Relaxed surfaces of Pt6AlSn (P4/mmm)

Miller indices refer to the conventional cell with roughly a = 4.0 Å, c = 8.0 Å. A slab's termination, or an adsorbate's site, needn't be the most stable one. Unless it was free, the lattice is the bulk crystal's, which may come from another functional.

A (112) slab with CO added as an adsorbate (4 Al, 1 C, 1 O, 24 Pt and 4 Sn atoms), relaxed in RPBE with the first 16 atoms held:
34
Lattice="5.6718 0 0 0 9.844 0 0 0 21.35" pbc="T T F"
Sn 2.836 3.265 5.774
Pt 1.382 0.717 5.939
Pt 4.29 0.717 5.939
Pt 0 3.295 5.976
Pt 1.421 5.863 6.034
Pt 4.251 5.863 6.034
Pt 2.836 8.186 5.986
Al 0 8.201 6.088
Sn 0 1.643 8.204
Al 2.836 6.573 8.218
Pt 2.836 1.673 8.259
Pt 1.424 4.189 8.299
Pt 4.248 4.189 8.299
Pt 0 6.552 8.319
Pt 1.43 8.95 8.264
Pt 4.242 8.95 8.264
Sn 2.844 0.023 10.623
Pt 5.646 0.018 10.572
Pt 1.421 2.548 10.581
Pt 4.304 2.635 10.604
Al 0.011 4.949 10.634
Pt 2.776 4.97 10.564
Pt 4.284 7.269 10.571
Pt 1.427 7.352 10.566
Al 2.825 3.279 12.713
Pt 1.464 0.897 12.9
Pt 4.207 1.003 12.9
Pt 4.206 5.579 12.916
Pt 1.357 5.76 12.929
Pt 2.925 8.215 12.883
Pt 0.103 3.316 12.974
Sn 0.034 8.352 13.052
C 5.664 4.889 14.356
O 5.653 4.947 15.545

A (112) slab with CO added as an adsorbate (4 Al, 1 C, 1 O, 24 Pt and 4 Sn atoms), relaxed in RPBE with the first 16 atoms held:
34
Lattice="5.6718 0 0 0 9.844 0 0 0 21.35" pbc="T T F"
Sn 2.836 3.265 5.774
Pt 1.382 0.717 5.939
Pt 4.29 0.717 5.939
Pt 0 3.295 5.976
Pt 1.421 5.863 6.034
Pt 4.251 5.863 6.034
Pt 2.836 8.186 5.986
Al 0 8.201 6.088
Sn 0 1.643 8.204
Al 2.836 6.573 8.218
Pt 2.836 1.673 8.259
Pt 1.424 4.189 8.299
Pt 4.248 4.189 8.299
Pt 0 6.552 8.319
Pt 1.43 8.95 8.264
Pt 4.242 8.95 8.264
Pt 2.842 4.978 10.55
Pt 4.175 7.378 10.528
Pt 0.033 0.015 10.581
Sn 2.823 0.039 10.624
Pt 1.377 2.627 10.616
Pt 4.268 2.566 10.584
Al 5.653 4.939 10.629
Pt 1.315 7.259 10.613
Al 2.919 3.278 12.707
Pt 4.293 5.782 12.8
Pt 4.252 0.879 12.899
Pt 1.497 1.019 12.912
Pt 2.729 8.23 12.878
Pt 5.556 3.327 13.012
Pt 1.467 5.561 12.971
Sn 5.634 8.295 13.067
C 0.574 4.535 14.503
O 0.567 4.573 15.683

A (112) slab (4 Al, 24 Pt and 4 Sn atoms), relaxed in RPBE with the first 16 atoms held:
32
Lattice="5.6718 0 0 0 9.844 0 0 0 21.35" pbc="T T F"
Sn 2.836 3.265 5.774
Pt 1.382 0.717 5.939
Pt 4.29 0.717 5.939
Pt 0 3.295 5.976
Pt 1.421 5.863 6.034
Pt 4.251 5.863 6.034
Pt 2.836 8.186 5.986
Al 0 8.201 6.088
Sn 0 1.643 8.204
Al 2.836 6.573 8.218
Pt 2.836 1.673 8.259
Pt 1.424 4.189 8.299
Pt 4.248 4.189 8.299
Pt 0 6.552 8.319
Pt 1.43 8.95 8.264
Pt 4.242 8.95 8.264
Pt 2.857 4.958 10.53
Pt 1.408 7.306 10.547
Pt 4.254 7.337 10.549
Sn 2.839 0.029 10.649
Pt 4.253 2.541 10.583
Pt 1.391 2.584 10.588
Al 5.666 4.938 10.632
Pt 0.02 9.839 10.595
Al 2.854 3.304 12.764
Pt 1.424 5.608 12.807
Pt 4.267 5.676 12.816
Pt 4.256 0.899 12.919
Pt 1.49 0.991 12.914
Pt 5.625 3.317 12.868
Pt 2.79 8.21 12.871
Sn 5.656 8.239 13.073
